Relaxed structures from a DFT study of TiF4 adsorbed on amorphous HfO2 with 6.7 OH per nm²

They can include metastable forms and reference structures, such as a clean host or a free molecule. Learned potentials proposed many of the starting structures, and made any amorphous part.

A slab (F4H14Hf28O63Ti), relaxed in r2SCAN+rVV10 with the first 49 atoms held:
110
Lattice="11.0452 0 0 -0.3012 10.8186 0 0 0 30" pbc="T T F"
H 3.936 6.808 5
O 4.146 7.473 5.655
H 0.503 1.544 6.021
H 2.618 3.776 6.006
O 1.034 0.885 6.479
O 1.971 3.436 6.627
H 6.892 8.544 6.691
O 1.544 9.102 6.869
O 9.528 8.735 7.066
Hf 3.057 7.979 7.209
H 4.377 10.627 7.22
O 2.018 6.307 7.3
O 4.565 9.685 7.311
O 6.901 8.257 7.61
Hf -0.088 9.996 7.559
O 10.165 4.413 7.75
Hf 2.333 1.742 7.914
O 4.261 1.958 7.916
Hf 1.026 4.792 7.981
H 6.879 6.044 7.958
O 9.872 0.572 8.287
O 6.962 5.309 8.578
O 7.571 2.533 8.751
Hf 8.725 8.243 8.782
O 1.72 0.124 8.932
Hf 5.617 9.168 9.042
O 1.548 3.061 9.13
Hf 8.717 4.309 9.109
O 3.958 7.954 9.117
Hf 5.618 2.347 9.356
O 9.403 6.454 9.389
O 10.53 9.066 9.431
O 5.564 0.263 9.567
Hf 8.797 1.012 9.78
O 7.66 9.826 9.836
O 0.983 5.385 9.872
O 5.046 4.194 9.951
O 6.887 7.56 9.973
O 9.74 2.813 10.215
Hf 6.206 5.764 10.69
O 1.466 8.172 10.661
Hf 0.733 10.249 10.7
Hf -0.152 6.857 10.828
Hf 0.517 3.438 10.92
O 7.726 4.499 10.956
O 4.279 2.079 11.061
O 6.846 1.814 11.203
Hf 3.387 7.977 11.179
O 5.192 9.052 11.168
O 9.951 0.172 11.266
O 0.98 1.477 11.338
O 4.171 6.117 11.324
Hf 5.17 0.308 11.645
O 10.293 5.039 11.587
O 2.793 10.174 11.559
Hf 4.018 4.004 11.756
O 9.4 8.106 11.793
Hf 7.38 8.683 11.765
O 2.081 3.874 12.164
O 6.76 6.861 12.482
O 6.688 10.444 12.515
Hf 7.483 3.124 12.599
O 5.774 4.248 12.567
O 0.445 9.909 12.728
O 0.398 6.873 12.9
Hf 10.78 1.061 12.987
O -0.084 3.15 13.217
O 8.85 1.724 13.286
O 3.053 8.118 13.267
O 4.426 0.171 13.532
Hf 10.22 5.157 13.569
O 8.274 4.709 13.787
Hf 10.144 8.601 13.751
Hf 2.247 10.098 13.761
H 5.816 4.797 13.865
O 7.932 8.752 13.887
O 6.507 1.878 14.005
O 3.214 5.228 13.982
O 1.568 1.23 14.069
Hf 7.908 0.142 14.169
Hf 1.844 3.321 14.155
O 3.885 2.894 14.284
Hf 7.404 6.653 14.419
Hf 1.911 6.813 14.366
O 9.621 10.524 14.391
O 9.462 6.836 14.565
O 0.751 5.048 14.801
O 5.905 5.202 14.805
O 0.994 8.623 14.849
H 5.014 8.108 15.001
Hf 4.925 1.364 15.086
O 5.809 7.768 15.429
Hf 4.175 4.703 15.724
O 3.16 10.665 15.693
O 6.626 0.162 15.813
O 2.376 3.599 16.229
O 2.953 6.462 16.154
H 6.393 10.289 16.503
H 2.693 10.543 16.524
O 5.068 2.884 16.592
F 7.584 6.642 16.552
H 1.708 4.146 16.658
H 3.189 7.051 16.886
H 5.849 2.954 17.146
O 5.117 5.662 17.368
Ti 6.03 7.52 17.417
F 6.908 9.116 17.564
F 4.391 8.245 17.667
H 5.444 5.185 18.136
F 6.54 6.97 19.038

A slab (H14Hf28O63), relaxed in r2SCAN+rVV10 with the first 49 atoms held:
105
Lattice="11.0452 0 0 -0.3012 10.8186 0 0 0 30" pbc="T T F"
H 3.936 6.808 5
O 4.146 7.473 5.655
H 0.503 1.544 6.021
H 2.618 3.776 6.006
O 1.034 0.885 6.479
O 1.971 3.436 6.627
H 6.892 8.544 6.691
O 1.544 9.102 6.869
O 9.528 8.735 7.066
Hf 3.057 7.979 7.209
H 4.377 10.627 7.22
O 2.018 6.307 7.3
O 4.565 9.685 7.311
O 6.901 8.257 7.61
Hf -0.088 9.996 7.559
O 10.165 4.413 7.75
Hf 2.333 1.742 7.914
O 4.261 1.958 7.916
Hf 1.026 4.792 7.981
H 6.879 6.044 7.958
O 9.872 0.572 8.287
O 6.962 5.309 8.578
O 7.571 2.533 8.751
Hf 8.725 8.243 8.782
O 1.72 0.124 8.932
Hf 5.617 9.168 9.042
O 1.548 3.061 9.13
Hf 8.717 4.309 9.109
O 3.958 7.954 9.117
Hf 5.618 2.347 9.356
O 9.403 6.454 9.389
O 10.53 9.066 9.431
O 5.564 0.263 9.567
Hf 8.797 1.012 9.78
O 7.66 9.826 9.836
O 0.983 5.385 9.872
O 5.046 4.194 9.951
O 6.887 7.56 9.973
O 9.74 2.813 10.215
Hf 6.206 5.764 10.69
O 1.466 8.172 10.661
Hf 0.733 10.249 10.7
Hf -0.152 6.857 10.828
Hf 0.517 3.438 10.92
O 7.726 4.499 10.956
O 4.279 2.079 11.061
O 6.846 1.814 11.203
Hf 3.387 7.977 11.179
O 5.192 9.052 11.168
O 9.967 0.15 11.255
O 0.975 1.471 11.338
O 4.162 6.112 11.319
Hf 5.184 0.309 11.629
O 10.309 5.045 11.616
O 2.8 10.167 11.57
Hf 4.016 4.009 11.756
O 9.418 8.095 11.789
Hf 7.376 8.65 11.769
O 2.086 3.784 12.144
O 6.757 6.865 12.472
O 6.681 10.436 12.511
Hf 7.505 3.144 12.619
O 5.765 4.237 12.621
O 0.464 9.906 12.734
O 0.447 6.887 12.904
Hf 10.774 1.05 12.979
O 8.85 1.699 13.221
O 10.956 3.147 13.252
O 3.086 8.107 13.269
O 4.421 0.218 13.523
Hf 10.198 5.178 13.601
Hf 10.153 8.597 13.733
Hf 2.259 10.108 13.749
O 8.312 4.629 13.822
H 5.879 4.878 13.843
O 3.196 5.136 13.848
O 7.985 8.794 13.864
Hf 7.918 0.123 14.147
O 1.567 1.218 14.075
O 6.584 1.885 14.134
Hf 1.807 3.292 14.131
O 3.878 2.836 14.304
H 5.063 8.156 14.337
Hf 1.942 6.827 14.367
O 9.649 10.534 14.405
Hf 7.333 6.824 14.603
O 9.47 6.866 14.562
O 0.777 5.084 14.822
O 5.909 5.28 14.821
O 1.041 8.6 14.865
Hf 4.973 1.287 15.117
O 5.651 8.028 15.097
Hf 4.187 4.577 15.499
H 5.93 9.647 15.643
O 6.178 10.624 15.645
O 3.135 10.66 15.699
O 3.371 6.47 16.048
H 4.105 7.132 16.016
O 2.381 3.641 16.217
H 2.601 10.566 16.492
O 5.153 2.922 16.56
H 1.713 4.198 16.63
O 7.565 6.738 16.569
H 6.02 3.084 16.946
H 8.423 6.721 16.995
